Relaxed structures from a DFT study of the reaction Ge (adatom) + Al (top layer) → Ge (top layer) + Al (adatom) (incorporation of an adatom) on clean AlN(11-20)

They can include metastable forms and reference structures, such as a clean host or a free molecule. Learned potentials proposed many of the starting structures, and made any amorphous part.

A slab (Al40GeH16N40), relaxed in r2SCAN+rVV10 with the first 32 atoms held:
97
Lattice="10.7519 0 0 0 9.9456 0 0 0 22.5" pbc="T T F"
H 3.729 1.994 6
H 9.105 1.994 6
H 1.647 4.48 6
H 7.022 4.48 6
H 3.729 6.966 6
H 9.105 6.966 6
H 1.647 9.453 6
H 7.022 9.453 6
H 1.376 2.213 6.469
H 6.752 2.213 6.469
H 4 4.699 6.469
H 9.376 4.699 6.469
H 1.376 7.186 6.469
H 6.752 7.186 6.469
H 4 9.672 6.469
H 9.376 9.672 6.469
Al 0.896 0 7.3
Al 6.272 0 7.3
N 0.896 1.898 7.3
N 6.272 1.898 7.3
Al 4.48 2.486 7.3
Al 9.856 2.486 7.3
N 4.48 4.385 7.3
N 9.856 4.385 7.3
Al 0.896 4.973 7.3
Al 6.272 4.973 7.3
N 0.896 6.871 7.3
N 6.272 6.871 7.3
Al 4.48 7.459 7.3
Al 9.856 7.459 7.3
N 4.48 9.357 7.3
N 9.856 9.357 7.3
Al 3.56 0.021 8.849
Al 8.935 0.018 8.847
Al 1.817 2.508 8.846
Al 7.187 2.511 8.845
Al 3.561 4.996 8.848
Al 8.934 4.999 8.835
Al 1.816 7.483 8.849
Al 7.193 7.479 8.845
N 3.597 1.91 8.865
N 8.971 1.908 8.86
N 1.779 4.397 8.863
N 7.151 4.4 8.867
N 3.596 6.884 8.863
N 8.982 6.886 8.873
N 1.777 9.371 8.866
N 7.153 9.367 8.861
Al 0.891 0.016 10.403
Al 6.256 0.012 10.391
N 0.916 1.916 10.398
N 6.275 1.91 10.384
Al 4.48 2.501 10.403
Al 9.873 2.485 10.385
N 4.448 4.4 10.403
N 9.864 4.388 10.379
Al 0.903 4.999 10.394
Al 6.241 4.989 10.406
N 0.919 6.894 10.402
N 6.275 6.888 10.382
Al 4.481 7.475 10.402
Al 9.879 7.485 10.42
N 4.458 9.376 10.401
N 9.845 9.383 10.397
N 7.162 4.376 11.934
Al 8.916 4.988 11.875
N 7.169 9.359 11.948
Al 3.573 0.003 12.013
N 3.58 1.904 11.982
N 8.953 1.909 11.95
Al 1.798 2.493 12.007
Al 7.167 2.489 11.974
N 1.775 4.39 11.983
Al 3.589 4.982 12.027
N 3.581 6.878 11.976
N 8.965 6.866 11.958
Al 1.788 7.482 12.023
Al 7.188 7.462 11.963
N 1.785 9.382 11.983
Al 8.95 9.936 12.004
Al 0.706 0.117 13.33
Al 6.128 0.099 13.319
Al 4.646 2.6 13.334
Al 9.956 2.585 13.325
Al 0.741 5.126 13.317
Al 4.662 7.547 13.324
N 0.848 1.908 13.49
N 6.279 1.868 13.473
N 4.513 4.367 13.502
N 9.78 4.413 13.52
Al 6.221 5.005 13.476
N 6.306 6.83 13.451
N 0.873 6.875 13.496
Al 9.904 7.524 13.544
N 4.497 9.317 13.492
N 9.836 9.342 13.501
Ge 8.485 5.607 14.666

A slab (Al40GeH16N40), relaxed in r2SCAN+rVV10 with the first 32 atoms held:
97
Lattice="10.7519 0 0 0 9.9456 0 0 0 22.5" pbc="T T F"
H 3.729 1.994 6
H 9.105 1.994 6
H 1.647 4.48 6
H 7.022 4.48 6
H 3.729 6.966 6
H 9.105 6.966 6
H 1.647 9.453 6
H 7.022 9.453 6
H 1.376 2.213 6.469
H 6.752 2.213 6.469
H 4 4.699 6.469
H 9.376 4.699 6.469
H 1.376 7.186 6.469
H 6.752 7.186 6.469
H 4 9.672 6.469
H 9.376 9.672 6.469
Al 0.896 0 7.3
Al 6.272 0 7.3
N 0.896 1.898 7.3
N 6.272 1.898 7.3
Al 4.48 2.486 7.3
Al 9.856 2.486 7.3
N 4.48 4.385 7.3
N 9.856 4.385 7.3
Al 0.896 4.973 7.3
Al 6.272 4.973 7.3
N 0.896 6.871 7.3
N 6.272 6.871 7.3
Al 4.48 7.459 7.3
Al 9.856 7.459 7.3
N 4.48 9.357 7.3
N 9.856 9.357 7.3
Al 3.56 0.022 8.847
Al 8.935 0.02 8.846
Al 1.818 2.51 8.846
Al 7.192 2.506 8.843
Al 3.565 5 8.849
Al 8.936 4.995 8.842
Al 1.816 7.482 8.848
N 3.6 1.913 8.865
N 8.975 1.909 8.863
N 1.784 4.399 8.864
N 7.152 4.396 8.861
N 3.601 6.887 8.869
N 8.969 6.882 8.863
Al 7.187 7.48 8.85
N 1.776 9.371 8.864
N 7.152 9.367 8.865
Al 0.884 0.017 10.398
Al 6.256 0.005 10.398
N 0.916 1.918 10.395
N 6.286 1.904 10.386
Al 4.492 2.501 10.397
Al 9.874 2.499 10.392
N 4.47 4.402 10.408
N 9.854 4.4 10.382
Al 0.892 4.994 10.394
Al 6.261 4.995 10.391
N 0.898 6.892 10.391
N 6.279 6.889 10.401
Al 4.481 7.484 10.421
Al 9.854 7.476 10.397
N 4.461 9.383 10.396
N 9.839 9.373 10.395
N 7.207 4.351 11.911
Al 3.575 0.004 12.005
N 3.59 1.919 11.972
N 8.973 1.887 11.956
Al 1.804 2.498 11.999
Al 7.198 2.464 11.966
N 1.794 4.395 11.97
Al 3.566 5.025 11.981
Al 8.969 4.978 11.971
N 3.563 6.898 11.959
N 8.934 6.876 11.967
Al 1.791 7.473 11.992
Al 7.138 7.456 12.016
N 1.786 9.372 11.965
N 7.157 9.354 11.979
Al 8.945 9.939 11.998
Al 0.738 0.11 13.33
Al 6.102 0.123 13.323
Al 4.632 2.586 13.337
Al 10.01 2.589 13.322
Al 6.284 4.953 13.349
Al 0.729 5.088 13.322
Al 9.995 7.57 13.325
N 6.187 6.764 13.45
N 0.897 1.881 13.491
N 6.28 1.904 13.474
N 4.499 4.392 13.49
N 9.849 4.359 13.473
N 0.873 6.853 13.475
Al 4.49 7.542 13.489
N 9.852 9.339 13.491
N 4.48 9.357 13.491
Ge 4.878 5.739 15.178

A slab (Al40GeH16N40), relaxed in r2SCAN+rVV10 with the first 32 atoms held:
97
Lattice="10.7519 0 0 0 9.9456 0 0 0 22.5" pbc="T T F"
H 3.729 1.994 6
H 9.105 1.994 6
H 1.647 4.48 6
H 7.022 4.48 6
H 3.729 6.966 6
H 9.105 6.966 6
H 1.647 9.453 6
H 7.022 9.453 6
H 1.376 2.213 6.469
H 6.752 2.213 6.469
H 4 4.699 6.469
H 9.376 4.699 6.469
H 1.376 7.186 6.469
H 6.752 7.186 6.469
H 4 9.672 6.469
H 9.376 9.672 6.469
Al 0.896 0 7.3
Al 6.272 0 7.3
N 0.896 1.898 7.3
N 6.272 1.898 7.3
Al 4.48 2.486 7.3
Al 9.856 2.486 7.3
N 4.48 4.385 7.3
N 9.856 4.385 7.3
Al 0.896 4.973 7.3
Al 6.272 4.973 7.3
N 0.896 6.871 7.3
N 6.272 6.871 7.3
Al 4.48 7.459 7.3
Al 9.856 7.459 7.3
N 4.48 9.357 7.3
N 9.856 9.357 7.3
Al 3.557 0.022 8.844
Al 8.941 0.025 8.848
Al 1.813 2.51 8.848
Al 7.195 2.512 8.839
Al 3.561 4.996 8.844
Al 8.937 4.991 8.846
Al 1.815 7.481 8.847
Al 7.195 7.477 8.845
N 3.596 1.91 8.862
N 8.977 1.914 8.871
N 1.782 4.398 8.861
N 7.148 4.399 8.873
N 3.599 6.885 8.863
N 8.975 6.882 8.862
N 1.777 9.37 8.865
N 7.156 9.368 8.863
Al 0.889 0.019 10.402
N 0.922 1.916 10.401
N 6.268 1.899 10.389
Al 4.476 2.509 10.389
Al 9.881 2.503 10.418
N 4.468 4.403 10.39
N 9.855 4.401 10.38
Al 0.897 4.987 10.4
Al 6.257 5 10.421
N 0.915 6.89 10.397
N 6.285 6.897 10.397
Al 4.491 7.48 10.392
Al 9.869 7.474 10.395
N 4.462 9.378 10.396
N 9.846 9.373 10.392
Al 6.258 9.942 10.39
Al 7.213 2.505 11.89
N 7.171 4.384 11.95
Al 3.57 0.001 12.001
Al 8.96 0.004 11.995
N 3.593 1.9 11.975
N 8.965 1.895 11.961
Al 1.778 2.498 12.023
N 1.823 4.393 11.962
Al 3.603 5.003 11.987
Al 8.963 4.972 11.976
N 3.59 6.892 11.959
N 8.962 6.872 11.955
Al 7.182 7.436 12
Al 1.804 7.472 11.999
N 1.792 9.37 11.975
N 7.166 9.357 11.969
Al 0.727 0.119 13.337
Al 6.141 0.091 13.323
Al 4.611 2.632 13.304
Al 0.756 5.08 13.311
Al 10.019 7.547 13.324
Al 4.64 7.551 13.319
N 9.879 4.382 13.441
N 0.866 1.886 13.503
N 6.306 1.912 13.539
Al 9.917 2.565 13.517
N 4.518 4.397 13.471
N 6.267 6.819 13.493
N 0.914 6.85 13.49
N 4.511 9.337 13.487
N 9.855 9.315 13.479
Ge 6.311 4.974 13.719
Al 7.528 2.89 14.721

A slab (Al40GeH16N40), relaxed in r2SCAN+rVV10 with the first 32 atoms held:
97
Lattice="10.7519 0 0 0 9.9456 0 0 0 22.5" pbc="T T F"
H 3.729 1.994 6
H 9.105 1.994 6
H 1.647 4.48 6
H 7.022 4.48 6
H 3.729 6.966 6
H 9.105 6.966 6
H 1.647 9.453 6
H 7.022 9.453 6
H 1.376 2.213 6.469
H 6.752 2.213 6.469
H 4 4.699 6.469
H 9.376 4.699 6.469
H 1.376 7.186 6.469
H 6.752 7.186 6.469
H 4 9.672 6.469
H 9.376 9.672 6.469
Al 0.896 0 7.3
Al 6.272 0 7.3
N 0.896 1.898 7.3
N 6.272 1.898 7.3
Al 4.48 2.486 7.3
Al 9.856 2.486 7.3
N 4.48 4.385 7.3
N 9.856 4.385 7.3
Al 0.896 4.973 7.3
Al 6.272 4.973 7.3
N 0.896 6.871 7.3
N 6.272 6.871 7.3
Al 4.48 7.459 7.3
Al 9.856 7.459 7.3
N 4.48 9.357 7.3
N 9.856 9.357 7.3
Al 3.559 0.022 8.847
Al 8.935 0.017 8.847
Al 1.819 2.508 8.846
Al 7.189 2.511 8.845
Al 3.561 4.997 8.847
Al 8.934 4.998 8.839
Al 1.812 7.483 8.847
Al 7.192 7.479 8.843
N 3.599 1.911 8.866
N 8.974 1.908 8.86
N 1.78 4.396 8.865
N 7.151 4.4 8.87
N 3.593 6.885 8.86
N 8.979 6.884 8.874
N 1.776 9.372 8.865
N 7.153 9.368 8.861
Al 0.886 0.015 10.399
Al 6.257 0.012 10.392
N 0.919 1.917 10.399
N 6.28 1.91 10.386
Al 4.488 2.505 10.4
Al 9.875 2.484 10.384
N 4.453 4.403 10.401
N 9.867 4.388 10.39
Al 0.909 4.997 10.399
Al 6.242 4.995 10.411
N 0.907 6.89 10.395
N 6.271 6.889 10.374
Al 4.478 7.478 10.395
Al 9.867 7.48 10.426
N 4.458 9.38 10.399
N 9.843 9.378 10.396
N 8.958 1.899 11.944
N 7.164 4.382 11.931
Al 8.92 4.985 11.89
N 7.165 9.348 11.949
Al 3.569 0.016 12.004
N 3.592 1.919 11.984
Al 1.809 2.493 12.006
Al 7.175 2.488 11.977
N 1.793 4.389 11.994
Al 3.613 4.994 12.018
N 3.553 6.879 11.953
N 8.957 6.864 11.979
Al 1.769 7.478 12.007
Al 7.169 7.452 11.964
N 1.786 9.378 11.971
Al 8.947 9.929 12.001
Al 0.722 0.108 13.327
Al 6.121 0.083 13.319
Al 9.978 2.545 13.315
Al 4.675 2.597 13.334
Al 0.742 5.109 13.324
Al 4.599 7.568 13.301
N 6.221 6.852 13.415
N 6.293 1.848 13.47
N 0.876 1.894 13.491
N 4.569 4.38 13.495
N 9.786 4.361 13.545
N 0.861 6.863 13.484
N 4.474 9.336 13.49
N 9.844 9.354 13.5
Al 9.898 7.54 13.562
Ge 6.337 5.012 13.678
Al 8.669 5.459 14.715

A slab (Al40GeH16N40), relaxed in r2SCAN+rVV10 with the first 32 atoms held:
97
Lattice="10.7519 0 0 0 9.9456 0 0 0 22.5" pbc="T T F"
H 3.729 1.994 6
H 9.105 1.994 6
H 1.647 4.48 6
H 7.022 4.48 6
H 3.729 6.966 6
H 9.105 6.966 6
H 1.647 9.453 6
H 7.022 9.453 6
H 1.376 2.213 6.469
H 6.752 2.213 6.469
H 4 4.699 6.469
H 9.376 4.699 6.469
H 1.376 7.186 6.469
H 6.752 7.186 6.469
H 4 9.672 6.469
H 9.376 9.672 6.469
Al 0.896 0 7.3
Al 6.272 0 7.3
N 0.896 1.898 7.3
N 6.272 1.898 7.3
Al 4.48 2.486 7.3
Al 9.856 2.486 7.3
N 4.48 4.385 7.3
N 9.856 4.385 7.3
Al 0.896 4.973 7.3
Al 6.272 4.973 7.3
N 0.896 6.871 7.3
N 6.272 6.871 7.3
Al 4.48 7.459 7.3
Al 9.856 7.459 7.3
N 4.48 9.357 7.3
N 9.856 9.357 7.3
Al 3.558 0.023 8.843
Al 8.939 0.019 8.847
Al 1.815 2.509 8.846
Al 7.194 2.515 8.842
Al 3.559 4.994 8.844
Al 8.938 4.998 8.848
Al 1.811 7.481 8.85
Al 7.196 7.477 8.841
N 3.597 1.91 8.862
N 8.974 1.909 8.862
N 1.779 4.397 8.864
N 7.15 4.404 8.874
N 3.596 6.883 8.862
N 8.98 6.886 8.874
N 1.778 9.37 8.863
N 7.155 9.365 8.86
Al 0.889 0.015 10.399
Al 6.262 0.021 10.383
N 0.915 1.918 10.396
N 6.285 1.915 10.384
Al 4.49 2.503 10.39
Al 9.87 2.5 10.393
N 4.463 4.4 10.391
N 9.849 4.401 10.39
Al 0.896 4.99 10.404
Al 6.251 4.984 10.422
N 0.918 6.887 10.403
N 6.272 6.886 10.392
Al 4.48 7.481 10.388
Al 9.876 7.474 10.424
N 4.467 9.377 10.393
N 9.847 9.373 10.39
Al 7.194 7.474 11.924
N 7.172 9.361 11.947
Al 3.571 0.003 11.994
N 3.584 1.901 11.958
N 8.966 1.897 11.954
Al 1.804 2.5 11.999
Al 7.191 2.485 11.974
N 1.814 4.399 11.976
N 7.155 4.382 11.965
Al 3.604 4.988 11.99
Al 8.952 4.971 11.982
N 3.594 6.876 11.966
N 8.956 6.873 11.979
Al 1.783 7.466 12.02
N 1.8 9.36 11.962
Al 8.966 9.944 11.995
Al 0.743 0.105 13.32
Al 6.125 0.112 13.302
Al 4.626 2.575 13.313
Al 10.017 2.579 13.323
Al 0.74 5.098 13.328
Al 4.636 7.564 13.303
N 0.909 1.876 13.487
N 6.267 1.876 13.462
N 4.525 4.363 13.472
N 9.865 4.351 13.464
N 0.877 6.863 13.502
N 6.305 6.884 13.498
Al 9.931 7.545 13.52
N 4.497 9.328 13.486
N 9.865 9.354 13.477
Ge 6.313 4.813 13.708
Al 7.725 6.554 14.725

A slab (Al40GeH16N40), relaxed in r2SCAN+rVV10 with the first 32 atoms held:
97
Lattice="10.7519 0 0 0 9.9456 0 0 0 22.5" pbc="T T F"
H 3.729 1.994 6
H 9.105 1.994 6
H 1.647 4.48 6
H 7.022 4.48 6
H 3.729 6.966 6
H 9.105 6.966 6
H 1.647 9.453 6
H 7.022 9.453 6
H 1.376 2.213 6.469
H 6.752 2.213 6.469
H 4 4.699 6.469
H 9.376 4.699 6.469
H 1.376 7.186 6.469
H 6.752 7.186 6.469
H 4 9.672 6.469
H 9.376 9.672 6.469
Al 0.896 0 7.3
Al 6.272 0 7.3
N 0.896 1.898 7.3
N 6.272 1.898 7.3
Al 4.48 2.486 7.3
Al 9.856 2.486 7.3
N 4.48 4.385 7.3
N 9.856 4.385 7.3
Al 0.896 4.973 7.3
Al 6.272 4.973 7.3
N 0.896 6.871 7.3
N 6.272 6.871 7.3
Al 4.48 7.459 7.3
Al 9.856 7.459 7.3
N 4.48 9.357 7.3
N 9.856 9.357 7.3
Al 3.56 0.024 8.846
Al 8.936 0.027 8.844
Al 1.817 2.507 8.848
Al 7.192 2.512 8.844
Al 3.561 4.995 8.848
Al 8.933 4.99 8.844
Al 1.816 7.482 8.846
Al 7.19 7.479 8.844
N 3.598 1.911 8.864
N 8.978 1.916 8.868
N 1.778 4.397 8.866
N 7.147 4.401 8.87
N 3.596 6.884 8.863
N 8.973 6.878 8.862
N 1.778 9.369 8.864
N 7.155 9.368 8.862
Al 0.89 0.015 10.4
Al 6.258 0.013 10.392
N 0.921 1.914 10.399
N 6.28 1.911 10.382
Al 4.486 2.505 10.399
Al 9.878 2.493 10.412
N 4.452 4.403 10.401
N 9.858 4.398 10.394
Al 0.9 4.99 10.401
Al 6.243 4.994 10.414
N 0.91 6.888 10.398
N 6.275 6.892 10.386
Al 4.482 7.48 10.397
Al 9.868 7.479 10.386
N 4.46 9.38 10.398
N 9.847 9.373 10.386
N 7.166 4.389 11.936
Al 8.928 4.988 11.931
Al 3.575 0.015 12.006
Al 8.945 0.009 11.979
N 3.587 1.919 11.98
N 8.973 1.895 11.955
Al 1.794 2.494 12.011
Al 7.191 2.487 11.961
N 1.786 4.391 11.994
Al 3.603 4.99 12.017
N 3.573 6.877 11.964
N 8.953 6.877 11.952
Al 1.795 7.457 12.006
Al 7.166 7.457 11.977
N 1.794 9.357 11.972
N 7.166 9.354 11.957
Al 0.753 0.118 13.328
Al 6.127 0.106 13.323
Al 4.661 2.617 13.323
Al 0.69 5.058 13.32
Al 4.627 7.561 13.314
Al 9.999 7.587 13.306
N 0.893 1.887 13.496
N 6.286 1.878 13.46
Al 9.925 2.44 13.497
N 4.559 4.399 13.492
N 9.754 4.365 13.516
N 0.859 6.823 13.488
N 6.259 6.853 13.463
N 4.492 9.332 13.487
N 9.863 9.351 13.471
Ge 6.333 5.016 13.677
Al 8.338 3.84 14.818

A slab (Al40GeH16N40), relaxed in r2SCAN+rVV10 with the first 32 atoms held:
97
Lattice="10.7519 0 0 0 9.9456 0 0 0 22.5" pbc="T T F"
H 3.729 1.994 6
H 9.105 1.994 6
H 1.647 4.48 6
H 7.022 4.48 6
H 3.729 6.966 6
H 9.105 6.966 6
H 1.647 9.453 6
H 7.022 9.453 6
H 1.376 2.213 6.469
H 6.752 2.213 6.469
H 4 4.699 6.469
H 9.376 4.699 6.469
H 1.376 7.186 6.469
H 6.752 7.186 6.469
H 4 9.672 6.469
H 9.376 9.672 6.469
Al 0.896 0 7.3
Al 6.272 0 7.3
N 0.896 1.898 7.3
N 6.272 1.898 7.3
Al 4.48 2.486 7.3
Al 9.856 2.486 7.3
N 4.48 4.385 7.3
N 9.856 4.385 7.3
Al 0.896 4.973 7.3
Al 6.272 4.973 7.3
N 0.896 6.871 7.3
N 6.272 6.871 7.3
Al 4.48 7.459 7.3
Al 9.856 7.459 7.3
N 4.48 9.357 7.3
N 9.856 9.357 7.3
Al 3.562 0.02 8.846
Al 8.934 0.023 8.843
Al 1.816 2.507 8.844
Al 7.189 2.515 8.849
Al 8.925 4.995 8.841
Al 1.82 7.48 8.844
Al 7.19 7.481 8.839
N 3.6 1.911 8.862
N 8.971 1.911 8.861
N 1.783 4.395 8.859
N 7.139 4.403 8.884
Al 3.567 4.992 8.855
N 3.602 6.88 8.871
N 8.973 6.883 8.86
N 1.78 9.369 8.862
N 7.153 9.37 8.862
Al 0.886 0.013 10.393
Al 6.263 0.02 10.393
N 0.907 1.912 10.389
N 6.29 1.922 10.398
Al 4.494 2.495 10.392
Al 9.864 2.497 10.392
N 4.466 4.395 10.427
N 9.84 4.397 10.379
Al 0.88 4.99 10.381
Al 6.257 4.999 10.449
N 0.912 6.889 10.39
N 6.283 6.89 10.378
Al 4.494 7.474 10.41
Al 9.869 7.478 10.389
N 4.468 9.373 10.392
N 9.842 9.376 10.39
N 3.578 1.893 11.943
N 1.776 4.389 11.939
Al 8.948 0.005 11.992
N 8.961 1.9 11.962
Al 1.8 2.493 11.987
Al 7.182 2.505 12.007
N 7.167 4.404 12.004
Al 3.555 4.98 11.988
Al 8.959 4.974 11.97
N 3.59 6.866 11.982
N 8.963 6.872 11.952
Al 1.807 7.46 11.996
Al 7.176 7.463 11.952
N 1.79 9.357 11.961
N 7.171 9.358 11.952
Al 3.572 9.941 11.991
Al 0.741 0.107 13.322
Al 6.118 0.097 13.31
Al 4.615 2.541 13.315
Al 10.01 2.591 13.323
Al 0.732 5.078 13.303
Al 10.009 7.566 13.316
N 6.266 6.844 13.415
Al 4.614 7.56 13.394
N 0.897 1.877 13.483
N 6.256 1.867 13.468
N 9.855 4.361 13.469
N 0.891 6.842 13.48
N 4.481 9.343 13.484
N 9.858 9.334 13.481
N 4.251 4.284 13.597
Ge 6.619 5.059 13.835
Al 4.169 5.312 15.07
